Relaxed structures: Fm-3m NaCl(100) on P-4m2 Si3Ge(110) [diamond structure (100)]

2 cells of NaCl(100) on 1 of Si3Ge(110), with [010] along [1-10]; the film is strained by −1.0% and −1.5% in the plane and +0.7% along its normal. The learned potential PET-MAD placed the film on the substrate, for up to three pairs of terminations. DFT then relaxed up to 6 Å on each side of the interface, with the rest of the substrate held and the rest of the film rigid, and the same atoms of each slab alone.

The interface (14 Cl, 9 Ge, 4 H, 14 Na and 27 Si atoms), relaxed in r2SCAN+rVV10:
68
Lattice="5.4703 0 0 0 5.496 0 0 0 57.6" pbc="T T F"
H 3.181 0.549 6.673
H 4.9 2.248 6.667
Si 4.038 1.404 7.54
H 0.775 4.768 7.919
H 1.963 3.562 8.053
Ge 5.4 0.074 8.902
Si 2.776 2.713 8.96
Si 1.348 1.402 10.274
Si 4.125 4.102 10.274
Ge 2.729 5.493 11.638
Si 0.007 2.755 11.654
Si 4.098 1.408 13.009
Si 1.374 4.09 13.018
Ge 0 0 14.382
Si 2.735 2.748 14.382
Si 1.368 1.401 15.75
Si 4.103 4.095 15.75
Ge 2.735 0 17.117
Si 0 2.748 17.117
Si 4.103 1.401 18.485
Si 1.368 4.095 18.485
Ge 0 0 19.852
Si 2.735 2.748 19.852
Si 1.368 1.401 21.22
Si 4.103 4.095 21.22
Ge 2.735 0 22.587
Si 0 2.748 22.587
Si 4.103 1.401 23.955
Si 1.368 4.095 23.955
Ge 0 0 25.323
Si 2.735 2.748 25.323
Si 1.361 1.397 26.69
Si 4.11 4.097 26.704
Ge 2.744 0.023 28.068
Si 0.024 2.756 28.064
Si 4.136 1.403 29.484
Si 1.361 4.103 29.483
Si 3.659 3.67 30.788
Si 2.102 2.108 30.875
Ge 5.401 5.416 31.013
Cl 5.459 2.695 34.002
Cl 2.726 5.44 34.023
Na 2.726 2.693 34.114
Na 5.463 5.443 34.115
Na 5.448 2.672 36.841
Na 2.714 5.418 36.845
Cl 2.713 2.671 36.87
Cl 5.449 5.42 36.873
Na 2.707 2.66 39.661
Cl 5.442 2.66 39.661
Cl 2.707 5.408 39.661
Na 5.442 5.408 39.661
Cl 2.707 2.66 42.457
Na 5.442 2.66 42.457
Na 2.707 5.408 42.457
Cl 5.442 5.408 42.457
Na 2.707 2.66 45.253
Cl 5.442 2.66 45.253
Cl 2.707 5.408 45.253
Na 5.442 5.408 45.253
Cl 2.712 2.661 48.034
Cl 5.447 5.409 48.034
Na 5.454 2.666 48.065
Na 2.719 5.414 48.065
Na 2.712 2.662 50.786
Na 5.447 5.41 50.786
Cl 5.447 2.66 50.896
Cl 2.712 5.409 50.896

The strained slab of Fm-3m NaCl(100) alone (14 Cl and 14 Na atoms), relaxed in r2SCAN+rVV10:
28
Lattice="5.4703 0 0 0 5.496 0 0 0 30.24" pbc="T T F"
Cl 5.428 2.613 6.684
Cl 2.691 5.36 6.685
Na 2.697 2.611 6.796
Na 5.426 5.366 6.792
Cl 2.696 2.611 9.541
Na 5.432 2.61 9.506
Na 2.69 5.36 9.505
Cl 5.425 5.363 9.54
Na 2.687 2.616 12.322
Cl 5.422 2.616 12.322
Cl 2.687 5.364 12.322
Na 5.422 5.364 12.322
Cl 2.687 2.616 15.117
Na 5.422 2.616 15.117
Na 2.687 5.364 15.117
Cl 5.422 5.364 15.117
Na 2.687 2.616 17.913
Cl 5.422 2.616 17.913
Cl 2.687 5.364 17.913
Na 5.422 5.364 17.913
Cl 2.692 2.617 20.695
Na 5.434 2.623 20.725
Na 2.699 5.371 20.725
Cl 5.427 5.365 20.695
Na 2.692 2.619 23.446
Na 5.427 5.367 23.446
Cl 5.427 2.617 23.556
Cl 2.692 5.365 23.556
